Relaxed structures from a DFT study of these cases:
- tetrakis(dimethylamido)hafnium adsorbed on a full inhibitor layer of butylphosphonic acid (bound by BuPO3H2 + OH* → PC4H10O3* + H2O; 4.5 per nm²) on hydroxylated monoclinic ZrO2(-111), with 4.5 bridging OH per nm²
- the reaction [C4H10O3P]H* + Hf(NMe2)4 → [C4H10O3P]Hf(NMe2)3* + HNMe2 (Hf(NMe2)4 = tetrakis(dimethylamido)hafnium) at a full inhibitor layer of butylphosphonic acid (bound by BuPO3H2 + OH* → PC4H10O3* + H2O; 4.5 per nm²) on hydroxylated monoclinic ZrO2(-111), with 4.5 bridging OH per nm²
- the reaction O-H* + Hf(NMe2)4 → O-Hf(NMe2)3* + HNMe2 (Hf(NMe2)4 = tetrakis(dimethylamido)hafnium) at a full inhibitor layer of butylphosphonic acid (bound by BuPO3H2 + OH* → PC4H10O3* + H2O; 4.5 per nm²) on hydroxylated monoclinic ZrO2(-111), with 4.5 bridging OH per nm²
- tetrakis(dimethylamido)hafnium adsorbed on a full inhibitor layer of butylphosphonic acid (bound by BuPO3H2 + OH* → PC4H10O3* + H2O; 4.5 per nm²), less one molecule per cell, on hydroxylated monoclinic ZrO2(-111), with 4.5 bridging OH per nm²
- the reaction [C4H10O3P]H* + Hf(NMe2)4 → [C4H10O3P]Hf(NMe2)3* + HNMe2 (Hf(NMe2)4 = tetrakis(dimethylamido)hafnium) at a full inhibitor layer of butylphosphonic acid (bound by BuPO3H2 + OH* → PC4H10O3* + H2O; 4.5 per nm²), less one molecule per cell, on hydroxylated monoclinic ZrO2(-111), with 4.5 bridging OH per nm²
- the reaction O-H* + Hf(NMe2)4 → O-Hf(NMe2)3* + HNMe2 (Hf(NMe2)4 = tetrakis(dimethylamido)hafnium) at a full inhibitor layer of butylphosphonic acid (bound by BuPO3H2 + OH* → PC4H10O3* + H2O; 4.5 per nm²), less one molecule per cell, on hydroxylated monoclinic ZrO2(-111), with 4.5 bridging OH per nm²

They can include metastable forms and reference structures, such as a clean host or a free molecule. Learned potentials proposed many of the starting structures, and made any amorphous part.

A slab (C32H90HfN4O90P6Zr36), relaxed in r2SCAN+rVV10 with the first 45 atoms held:
259
Lattice="11.9703 0 0 -4.9808 11.1149 0 0 0 35" pbc="T T F"
H 0.136 2.003 6.001
H 6.455 5.707 6.001
H 0.808 9.414 6
H 7.439 2.711 6.131
H 1.79 6.416 6.131
H -3.862 10.115 6.135
O -0.314 2.757 6.399
O 6.005 6.461 6.4
O 0.357 10.167 6.4
O 7.946 3.331 6.665
O 2.297 7.037 6.664
O -3.355 10.739 6.665
O 10.665 0.424 7.316
O 5.014 4.129 7.315
O -0.636 7.834 7.316
O 4.149 0.677 7.63
O 8.146 0.699 7.563
Zr 9.684 2.355 7.648
O -1.501 4.382 7.631
O 2.496 4.404 7.561
Zr 4.033 6.059 7.648
O -3.155 8.109 7.562
O 4.819 8.087 7.63
Zr -1.617 9.764 7.647
Zr 3.741 2.632 8.046
Zr -1.91 6.337 8.046
Zr 4.411 10.042 8.046
Zr 6.226 0.108 8.101
Zr 0.575 3.813 8.1
Zr 6.894 7.518 8.101
O 1.751 2.014 8.175
O 8.07 5.719 8.178
O 2.42 9.424 8.178
Zr 0.501 0.4 8.405
Zr 6.821 4.106 8.405
Zr 1.17 7.811 8.405
O 5.89 2.14 8.743
O 0.24 5.845 8.743
O 6.559 9.55 8.743
O -0.659 2.231 9.026
O 5.661 5.936 9.027
O 0.01 9.641 9.027
O 8.57 3.07 9.241
O 2.919 6.775 9.241
O -2.731 10.48 9.241
O 3.805 3.037 9.982
O -1.844 6.715 9.99
O 4.464 10.436 9.977
O 6.671 0.193 10.314
O 1.028 3.911 10.323
O 7.351 7.593 10.314
O 0.239 0.311 10.538
O 6.567 4.021 10.543
O 0.909 7.723 10.537
Zr 5.553 2.048 10.881
Zr -0.108 5.752 10.892
Zr 6.21 9.448 10.859
O 4.914 7.866 11.016
O 4.248 0.471 11.052
O -1.403 4.158 11.065
Zr 6.064 6.04 11.133
Zr 0.389 9.751 11.146
Zr -0.257 2.337 11.152
Zr 2.972 7.26 11.243
Zr -2.682 10.96 11.237
Zr 8.619 3.519 11.265
O 9.767 1.717 11.435
O 4.103 5.465 11.43
O -1.552 9.151 11.416
Zr 8.427 0.162 11.584
Zr 2.801 3.877 11.583
Zr -2.836 7.554 11.592
O 1.823 1.875 11.818
O 8.134 5.562 11.859
O 2.421 9.283 11.854
O 7.306 1.982 12.103
O 1.679 5.714 12.108
O -3.98 9.388 12.062
O 4.537 2.965 12.448
O 5.121 10.227 12.434
O -1.109 6.618 12.483
O -0.134 2.83 13.186
O 6.154 6.501 13.17
O 0.421 10.168 13.227
O 8.918 3.636 13.437
O -2.322 11.093 13.439
O 3.337 7.474 13.481
O 8.103 0.018 13.692
O 2.466 3.748 13.717
O -3.194 7.498 13.695
O 0.165 0.183 13.825
Zr 1.537 1.746 13.944
Zr 7.887 5.435 13.971
Zr 2.127 9.186 13.964
O 0.885 7.587 14.161
Zr -3.652 9.501 14.23
O 6.542 3.893 14.292
Zr 2.027 5.776 14.321
Zr 5.242 10.824 14.394
O 5.674 1.464 14.466
Zr 7.651 2.041 14.464
Zr 4.564 3.345 14.461
Zr -1.111 7.085 14.547
Zr -1.327 3.635 14.644
O 6.408 8.922 14.638
O 0.163 5.086 14.662
Zr 5.053 7.276 14.667
O 9.772 1.667 14.762
O 4.091 5.407 14.841
Zr -0.681 11.006 14.771
O -2.333 5.471 15.004
O -1.622 9.098 14.968
O 3.26 1.752 15.156
O 3.911 9.17 15.298
O 6.971 6.357 15.696
O 1.215 9.818 15.814
O 0.558 1.867 15.863
O -3.552 10.621 16.115
O 7.505 0.79 16.266
O 8.197 3.285 16.323
H 3.942 9.188 16.264
O 1.955 6.321 16.422
H 2.795 2.273 16.46
O 5.958 11.084 16.495
P 0.398 0.532 16.638
O -0.525 6.948 16.635
O -1.352 3.562 16.785
O 4.946 3.588 16.758
P 1.452 10.994 16.81
O 4.988 0.414 16.936
O 5.128 7.332 16.904
P 6.478 6.661 17.116
H 9.888 1.03 17.3
P 0.702 6.355 17.307
O 2.65 2.774 17.354
P 9.272 3.114 17.381
H -0.221 4.352 17.436
H 5.959 4.598 17.394
H 7.849 8.555 17.45
O 9.467 1.66 17.946
P 4.011 3.252 17.914
O 0.441 4.931 17.915
O 6.397 5.338 17.934
C 7.615 7.666 18.043
H 3.16 8.788 18.029
H 8.547 7.101 18.15
H 4.107 10.275 18.101
H 4.838 1.363 18.158
H 2.822 0.444 18.292
C 0.696 0.79 18.402
H 3.807 5.522 18.492
H 1.205 8.306 18.492
C 2.001 10.567 18.463
H 0.721 1.869 18.573
H 8.573 5.003 18.625
C 3.278 9.735 18.568
O 4.664 2.134 18.799
C 1.04 7.279 18.8
H -3.068 10.163 18.77
C 1.98 0.131 18.907
H -0.176 0.395 18.934
H 7.143 0.438 18.916
C 8.978 4.028 18.89
C 3.622 4.588 19.034
H 1.171 10.107 19.007
H 2.538 4.517 19.174
H 1.982 6.907 19.214
H 9.971 4.192 19.323
H 6.501 9.004 19.309
C 7.002 8.036 19.407
H 7.079 3.16 19.464
H -0.953 7.748 19.48
H 6.219 7.316 19.678
C -0.075 7.203 19.844
C 8.079 3.302 19.888
H -0.39 6.161 19.968
H 4.484 8.724 20.013
C 3.642 9.418 20.017
H 8.486 2.303 20.063
H 5.425 4.578 20.227
H -3.154 8.769 20.297
H 9.779 0.106 20.36
H 4.421 0.3 20.372
C 2.262 0.453 20.368
C 4.343 4.554 20.38
H 2.293 1.542 20.494
H 2.81 8.887 20.489
H -1.015 2.808 20.553
C 8.001 8.088 20.552
H 8.458 7.099 20.677
H -1.387 9.884 20.665
H 4.213 6.66 20.785
C 4.004 10.644 20.843
H 4.12 3.609 20.886
C -1.417 10.957 20.868
H 1.426 0.098 20.984
H 8.13 0.197 20.974
H 0.678 4.54 21.015
H 7.46 4.983 21.09
H 0.578 8.821 21.12
C 7.986 4.029 21.224
C 0.361 7.75 21.201
H 2.833 5.738 21.335
C 3.925 5.719 21.266
H -0.124 1.628 21.512
H 1.304 7.272 21.488
C -0.866 2.438 21.577
H 9 4.282 21.558
H 6.867 9.513 21.724
C 7.34 8.534 21.849
H 4.349 10.358 21.839
H 10.161 2 21.913
H -1.293 11.092 21.946
H 6.286 2.901 21.969
H 1.62 3.379 21.965
C 0.792 4.106 22.021
H -1.621 7.999 22.052
H 6.562 7.829 22.156
C 7.293 3.187 22.287
C -0.674 7.51 22.289
H -0.875 6.44 22.396
H 7.854 2.266 22.471
N -0.437 3.492 22.478
H 5.616 5.613 22.621
H 1.103 4.906 22.698
C 4.524 5.643 22.663
H 8.06 8.614 22.666
H 8.882 6.022 22.99
H 7.214 3.717 23.238
H 4.193 4.739 23.181
H 4.236 6.503 23.271
H -0.339 7.89 23.257
H 5.601 11.056 23.834
H -0.008 1.009 24.111
C 8.689 6.046 24.062
H 7.6 5.958 24.21
Hf -1.134 3.587 24.395
H -2.99 7.041 24.435
C 11.027 0.642 24.555
H 8.347 0.628 24.689
N 9.402 4.993 24.738
N 10.133 1.743 24.86
H 0.245 6.077 25.055
H 1.932 5.558 25.213
C 8.87 1.291 25.395
H 11.296 0.067 25.454
N 0.484 4.045 25.544
H 8.216 2.14 25.599
C 0.918 5.425 25.623
H 2.377 3.193 25.956
C 9.106 4.987 26.161
H 9.001 0.728 26.331
H 0.985 2.138 26.258
C 1.337 3.171 26.315
H 8.039 4.8 26.357
H -2.597 5.94 26.643
H 9.669 4.198 26.681
H 0.934 5.793 26.66
H 1.357 3.456 27.378

A slab (C32H90HfN4O90P6Zr36), relaxed in r2SCAN+rVV10 with the first 45 atoms held:
259
Lattice="11.9703 0 0 -4.9808 11.1149 0 0 0 35" pbc="T T F"
H 0.136 2.003 6.001
H 6.455 5.707 6.001
H 0.808 9.414 6
H 7.439 2.711 6.131
H 1.79 6.416 6.131
H -3.862 10.115 6.135
O -0.314 2.757 6.399
O 6.005 6.461 6.4
O 0.357 10.167 6.4
O 7.946 3.331 6.665
O 2.297 7.037 6.664
O -3.355 10.739 6.665
O 10.665 0.424 7.316
O 5.014 4.129 7.315
O -0.636 7.834 7.316
O 4.149 0.677 7.63
O 8.146 0.699 7.563
Zr 9.684 2.355 7.648
O -1.501 4.382 7.631
O 2.496 4.404 7.561
Zr 4.033 6.059 7.648
O -3.155 8.109 7.562
O 4.819 8.087 7.63
Zr -1.617 9.764 7.647
Zr 3.741 2.632 8.046
Zr -1.91 6.337 8.046
Zr 4.411 10.042 8.046
Zr 6.226 0.108 8.101
Zr 0.575 3.813 8.1
Zr 6.894 7.518 8.101
O 1.751 2.014 8.175
O 8.07 5.719 8.178
O 2.42 9.424 8.178
Zr 0.501 0.4 8.405
Zr 6.821 4.106 8.405
Zr 1.17 7.811 8.405
O 5.89 2.14 8.743
O 0.24 5.845 8.743
O 6.559 9.55 8.743
O -0.659 2.231 9.026
O 5.661 5.936 9.027
O 0.01 9.641 9.027
O 8.57 3.07 9.241
O 2.919 6.775 9.241
O -2.731 10.48 9.241
O 3.805 3.037 9.982
O -1.844 6.715 9.989
O 4.464 10.436 9.977
O 6.671 0.193 10.314
O 1.029 3.911 10.323
O 7.351 7.593 10.314
O 0.24 0.311 10.538
O 6.567 4.021 10.543
O 0.909 7.723 10.537
Zr 5.554 2.048 10.881
Zr -0.108 5.752 10.891
Zr 6.209 9.449 10.86
O 4.914 7.866 11.017
O 4.248 0.471 11.052
O -1.402 4.158 11.066
Zr 6.064 6.04 11.134
Zr 0.389 9.751 11.146
Zr -0.257 2.337 11.152
Zr 2.972 7.26 11.243
Zr -2.682 10.961 11.237
Zr 8.619 3.519 11.265
O 9.767 1.717 11.435
O 4.103 5.465 11.43
O -1.552 9.151 11.417
Zr 8.427 0.162 11.584
Zr 2.802 3.877 11.583
Zr -2.836 7.554 11.591
O 1.824 1.875 11.818
O 8.134 5.561 11.859
O 2.422 9.284 11.854
O 7.306 1.982 12.103
O 1.679 5.714 12.107
O -3.98 9.388 12.061
O 4.538 2.965 12.448
O 5.122 10.228 12.434
O -1.109 6.617 12.481
O -0.133 2.829 13.186
O 6.153 6.5 13.171
O 0.422 10.17 13.226
O 8.918 3.635 13.438
O -2.322 11.094 13.439
O 3.338 7.474 13.482
O 8.103 0.018 13.693
O 2.466 3.748 13.717
O -3.194 7.498 13.693
O 0.166 0.183 13.827
Zr 1.537 1.747 13.945
Zr 7.887 5.435 13.971
Zr 2.127 9.187 13.964
O 0.885 7.588 14.158
Zr -3.652 9.501 14.23
O 6.544 3.894 14.296
Zr 2.028 5.777 14.319
Zr 5.243 10.825 14.395
O 5.675 1.465 14.467
Zr 7.652 2.042 14.466
Zr 4.564 3.345 14.461
Zr -1.111 7.085 14.544
Zr -1.327 3.636 14.644
O 6.408 8.922 14.639
O 0.163 5.087 14.66
Zr 5.054 7.276 14.669
O 9.773 1.668 14.765
O 4.091 5.407 14.84
Zr -0.681 11.006 14.771
O -2.332 5.471 15.003
O -1.622 9.098 14.966
O 3.261 1.752 15.156
O 3.911 9.169 15.298
O 6.974 6.359 15.697
O 1.214 9.821 15.813
O 0.562 1.865 15.866
O -3.55 10.617 16.116
O 7.506 0.792 16.268
O 8.2 3.287 16.331
H 3.94 9.189 16.264
O 1.953 6.328 16.418
H 2.798 2.273 16.459
O 5.961 11.082 16.496
P 0.401 0.529 16.64
O -0.53 6.948 16.628
O -1.346 3.561 16.785
O 4.949 3.591 16.758
P 1.452 10.996 16.811
O 4.989 0.416 16.939
O 5.129 7.326 16.907
P 6.482 6.66 17.118
H 9.892 1.027 17.3
P 0.699 6.36 17.301
O 2.652 2.776 17.352
P 9.279 3.112 17.385
H -0.219 4.354 17.434
H 5.971 4.595 17.395
H 7.835 8.565 17.457
O 9.473 1.657 17.947
P 4.012 3.257 17.913
O 0.443 4.935 17.911
O 6.409 5.335 17.936
C 7.614 7.669 18.045
H 3.15 8.782 18.002
H 8.554 7.113 18.139
H 4.109 10.26 18.091
H 4.84 1.368 18.16
H 2.828 0.451 18.295
C 0.698 0.783 18.405
H 3.807 5.527 18.496
H 1.228 8.307 18.48
C 2.005 10.563 18.461
H 0.716 1.862 18.58
H 8.622 5.009 18.644
C 3.276 9.721 18.553
O 4.666 2.14 18.8
C 1.026 7.288 18.791
H -3.054 10.162 18.764
C 1.987 0.13 18.907
H -0.171 0.382 18.935
H 7.157 0.431 18.917
C 8.999 4.02 18.9
C 3.617 4.592 19.033
H 1.174 10.106 19.008
H 2.531 4.519 19.163
H 1.945 6.892 19.233
H 9.996 4.152 19.338
H 6.504 8.987 19.336
H 7.082 3.178 19.448
H -0.951 7.863 19.435
C 7.009 8.02 19.418
H 6.232 7.294 19.686
C -0.12 7.25 19.803
C 8.078 3.307 19.886
H -0.506 6.229 19.882
H 4.468 8.668 19.978
C 3.643 9.382 19.996
H 8.469 2.303 20.066
H 5.406 4.606 20.245
H 9.82 0.042 20.338
H -3.152 8.762 20.313
H 4.428 0.335 20.379
C 2.266 0.442 20.371
C 4.324 4.55 20.386
H 2.278 1.531 20.509
H 2.802 8.867 20.47
C 8.017 8.06 20.556
H -1.348 9.897 20.636
H 10.734 2.651 20.744
H 8.493 7.077 20.653
H 4.12 6.643 20.835
C 4.041 10.592 20.827
H 4.121 3.589 20.87
C -1.402 10.964 20.863
H 1.438 0.067 20.985
H 8.183 0.163 20.975
H 0.269 4.572 21.084
H 7.451 4.99 21.082
C 7.967 4.031 21.223
C 0.316 7.718 21.189
H 0.607 8.774 21.154
C 3.864 5.682 21.294
H 2.771 5.66 21.358
H -0.131 1.521 21.525
H 1.218 7.167 21.475
H 8.975 4.273 21.583
C -0.925 2.255 21.723
H 1.471 3.493 21.808
H 6.885 9.441 21.783
H 4.394 10.291 21.816
H 6.264 2.861 21.885
C 7.358 8.458 21.869
H -1.284 11.078 21.943
C 0.577 4.099 22.031
H -1.634 8.125 22.048
H 10.191 1.724 22.149
H 6.579 7.743 22.149
C -0.755 7.511 22.248
C 7.241 3.181 22.257
H -1.079 6.467 22.277
H 7.821 2.283 22.489
N -0.483 3.305 22.615
H 0.887 4.9 22.713
C 4.458 5.596 22.692
H 5.55 5.624 22.657
H 8.079 8.504 22.688
H 7.081 3.716 23.196
H 4.173 4.661 23.181
H -0.389 7.768 23.245
H 4.121 6.421 23.323
H 8.777 5.235 23.723
H 2.159 3.065 24.136
H -2.671 6.887 24.063
H 9.219 0.274 24.215
H 10.917 0.7 24.467
C 9.136 5.9 24.518
Hf -0.97 3.522 24.588
C 9.911 0.792 24.897
H 7.461 1.859 25.051
N 9.548 2.185 25.071
N -1.628 5.378 25.127
C 2.077 2.935 25.217
H 8.321 6.008 25.251
H 2.438 1.923 25.459
C 8.24 2.334 25.665
N 0.715 3.134 25.654
H 2.766 3.646 25.697
H -0.843 7.26 25.694
H 9.911 0.242 25.85
H 7.985 3.39 25.772
C -1.103 6.281 26.127
H -0.202 5.867 26.583
H 8.192 1.873 26.664
H -1.836 6.47 26.927
C 0.567 2.931 27.082
H 0.869 1.918 27.387
H -0.476 3.069 27.389
H 1.175 3.644 27.658

A slab (C32H90HfN4O90P6Zr36), relaxed in r2SCAN+rVV10 with the first 45 atoms held:
259
Lattice="11.9703 0 0 -4.9808 11.1149 0 0 0 35" pbc="T T F"
H 0.136 2.003 6.001
H 6.455 5.707 6.001
H 0.808 9.414 6
H 7.439 2.711 6.131
H 1.79 6.416 6.131
H -3.862 10.115 6.135
O -0.314 2.757 6.399
O 6.005 6.461 6.4
O 0.357 10.167 6.4
O 7.946 3.331 6.665
O 2.297 7.037 6.664
O -3.355 10.739 6.665
O 10.665 0.424 7.316
O 5.014 4.129 7.315
O -0.636 7.834 7.316
O 4.149 0.677 7.63
O 8.146 0.699 7.563
Zr 9.684 2.355 7.648
O -1.501 4.382 7.631
O 2.496 4.404 7.561
Zr 4.033 6.059 7.648
O -3.155 8.109 7.562
O 4.819 8.087 7.63
Zr -1.617 9.764 7.647
Zr 3.741 2.632 8.046
Zr -1.91 6.337 8.046
Zr 4.411 10.042 8.046
Zr 6.226 0.108 8.101
Zr 0.575 3.813 8.1
Zr 6.894 7.518 8.101
O 1.751 2.014 8.175
O 8.07 5.719 8.178
O 2.42 9.424 8.178
Zr 0.501 0.4 8.405
Zr 6.821 4.106 8.405
Zr 1.17 7.811 8.405
O 5.89 2.14 8.743
O 0.24 5.845 8.743
O 6.559 9.55 8.743
O -0.659 2.231 9.026
O 5.661 5.936 9.027
O 0.01 9.641 9.027
O 8.57 3.07 9.241
O 2.919 6.775 9.241
O -2.731 10.48 9.241
O 3.805 3.038 9.982
O -1.844 6.715 9.989
O 4.464 10.436 9.977
O 6.671 0.192 10.314
O 1.028 3.911 10.324
O 7.35 7.593 10.314
O 0.24 0.312 10.538
O 6.567 4.022 10.543
O 0.909 7.724 10.537
Zr 5.553 2.049 10.881
Zr -0.109 5.752 10.891
Zr 6.209 9.449 10.86
O 4.914 7.866 11.018
O 4.248 0.472 11.053
O -1.403 4.159 11.067
Zr 6.063 6.041 11.134
Zr 0.389 9.751 11.146
Zr -0.257 2.338 11.152
Zr 2.972 7.26 11.244
Zr -2.682 10.961 11.238
Zr 8.619 3.52 11.266
O 9.767 1.718 11.436
O 4.103 5.466 11.432
O -1.552 9.151 11.418
Zr 8.427 0.162 11.584
Zr 2.801 3.877 11.585
Zr -2.836 7.554 11.592
O 1.823 1.875 11.818
O 8.134 5.562 11.86
O 2.421 9.284 11.854
O 7.305 1.983 12.102
O 1.679 5.714 12.109
O -3.98 9.388 12.062
O 4.537 2.965 12.448
O 5.12 10.227 12.434
O -1.109 6.618 12.483
O -0.133 2.83 13.186
O 6.154 6.501 13.171
O 0.422 10.17 13.227
O 8.917 3.636 13.438
O -2.323 11.093 13.44
O 3.337 7.475 13.482
O 8.102 0.019 13.692
O 2.465 3.748 13.719
O -3.194 7.498 13.695
O 0.165 0.183 13.826
Zr 1.537 1.746 13.946
Zr 7.886 5.436 13.972
Zr 2.127 9.187 13.964
O 0.885 7.588 14.161
Zr -3.653 9.501 14.231
O 6.542 3.895 14.295
Zr 2.028 5.777 14.322
Zr 5.242 10.825 14.396
O 5.674 1.465 14.467
Zr 7.651 2.042 14.467
Zr 4.563 3.345 14.464
Zr -1.11 7.085 14.548
Zr -1.328 3.636 14.643
O 6.407 8.923 14.639
O 0.163 5.088 14.663
Zr 5.053 7.278 14.668
O 9.772 1.667 14.764
O 4.091 5.408 14.841
Zr -0.68 11.005 14.773
O -2.333 5.472 15.005
O -1.622 9.098 14.969
O 3.259 1.751 15.158
O 3.91 9.171 15.299
O 6.973 6.363 15.699
O 1.213 9.82 15.813
O 0.56 1.864 15.865
O -3.552 10.617 16.116
O 7.506 0.79 16.269
O 8.199 3.286 16.323
H 3.94 9.188 16.265
O 1.956 6.328 16.422
H 2.795 2.269 16.459
O 5.958 11.081 16.496
P 0.399 0.529 16.639
O -0.526 6.948 16.634
O -1.348 3.561 16.783
O 4.943 3.588 16.757
P 1.45 10.995 16.81
O 4.987 0.416 16.936
O 5.124 7.329 16.904
P 6.475 6.661 17.118
H 9.887 1.03 17.301
P 0.702 6.357 17.307
O 2.649 2.77 17.354
P 9.275 3.115 17.38
H -0.216 4.351 17.431
H 5.956 4.596 17.391
H 7.841 8.557 17.462
O 9.468 1.661 17.947
P 4.008 3.252 17.913
O 0.447 4.929 17.909
O 6.395 5.335 17.932
H 3.153 8.786 18.039
C 7.603 7.668 18.054
H 4.103 10.27 18.115
H 4.838 1.365 18.162
H 8.536 7.105 18.167
H 2.825 0.441 18.292
C 0.697 0.784 18.403
H 3.799 5.523 18.487
H 1.192 8.306 18.503
C 1.995 10.568 18.465
H 0.721 1.863 18.576
H 8.588 5.009 18.621
C 3.269 9.733 18.577
O 4.664 2.138 18.801
C 1.029 7.277 18.805
H -3.063 10.158 18.765
C 1.983 0.126 18.906
H -0.174 0.387 18.935
H 7.138 0.439 18.917
C 8.986 4.031 18.887
C 3.618 4.59 19.031
H 1.162 10.111 19.007
H 2.534 4.516 19.173
H 1.969 6.905 19.225
H 9.98 4.189 19.321
H 6.472 9.001 19.309
C 6.98 8.038 19.413
H 7.084 3.168 19.457
H -0.967 7.747 19.48
H 6.203 7.313 19.684
C -0.095 7.189 19.84
C 8.082 3.311 19.885
H -0.418 6.148 19.94
H 4.459 8.72 20.036
C 3.622 9.42 20.031
H 8.487 2.313 20.066
H 5.421 4.594 20.222
H -3.18 8.783 20.304
H 9.769 0.101 20.37
H 4.422 0.284 20.371
C 2.264 0.444 20.368
C 4.34 4.558 20.376
H 2.296 1.533 20.495
H 2.783 8.897 20.5
H -1.012 2.777 20.554
C 7.976 8.102 20.562
H 8.436 7.116 20.695
H -1.389 9.872 20.672
H 4.18 6.661 20.79
H 4.127 3.609 20.878
C 3.987 10.648 20.851
C -1.417 10.946 20.87
H 1.427 0.089 20.982
H 8.117 0.208 20.973
H 0.646 4.543 21.025
H 7.455 4.997 21.077
C 7.98 4.043 21.217
C 0.334 7.702 21.213
H 0.557 8.774 21.16
H 2.818 5.715 21.343
C 3.91 5.713 21.268
H -0.119 1.601 21.517
H 1.273 7.213 21.493
C -0.867 2.407 21.579
H 8.992 4.297 21.559
H 6.836 9.533 21.722
H 10.163 1.965 21.913
H 6.28 2.904 21.941
H 1.602 3.363 21.933
C 7.311 8.556 21.854
H 4.324 10.367 21.852
H -1.291 11.087 21.946
C 0.776 4.089 22.02
H -1.64 7.97 22.077
H 6.534 7.852 22.166
C 7.279 3.201 22.274
H -0.943 6.371 22.337
C -0.709 7.439 22.288
H 7.846 2.286 22.473
N -0.446 3.462 22.482
H 5.609 5.645 22.613
H 1.093 4.873 22.712
C 4.517 5.638 22.661
H 8.03 8.644 22.671
H 8.797 6.101 23.013
H 7.178 3.735 23.22
H 4.219 4.715 23.166
H 4.203 6.479 23.284
H -0.364 7.752 23.275
H 5.5 10.994 23.926
C 8.582 6.07 24.08
H -0.078 0.899 24.213
H 7.497 5.924 24.203
Hf -1.196 3.636 24.374
H -3.149 7.058 24.503
C 10.918 0.612 24.623
H 8.257 0.684 24.576
H 1.531 2.508 24.69
N 9.333 5.021 24.724
N 10.059 1.767 24.783
H 2.52 3.911 25.108
C 8.75 1.388 25.265
H 8.102 2.262 25.357
C 1.644 3.32 25.417
N 0.45 4.138 25.469
H 11.098 0.09 25.575
C 8.996 4.911 26.134
H 1.464 5.894 26.06
H 8.799 0.895 26.248
H 7.937 4.655 26.286
H 1.882 2.866 26.391
C 0.617 5.26 26.366
H -0.277 5.885 26.374
H 9.587 4.118 26.623
H 9.2 5.841 26.684
H 0.816 4.935 27.399
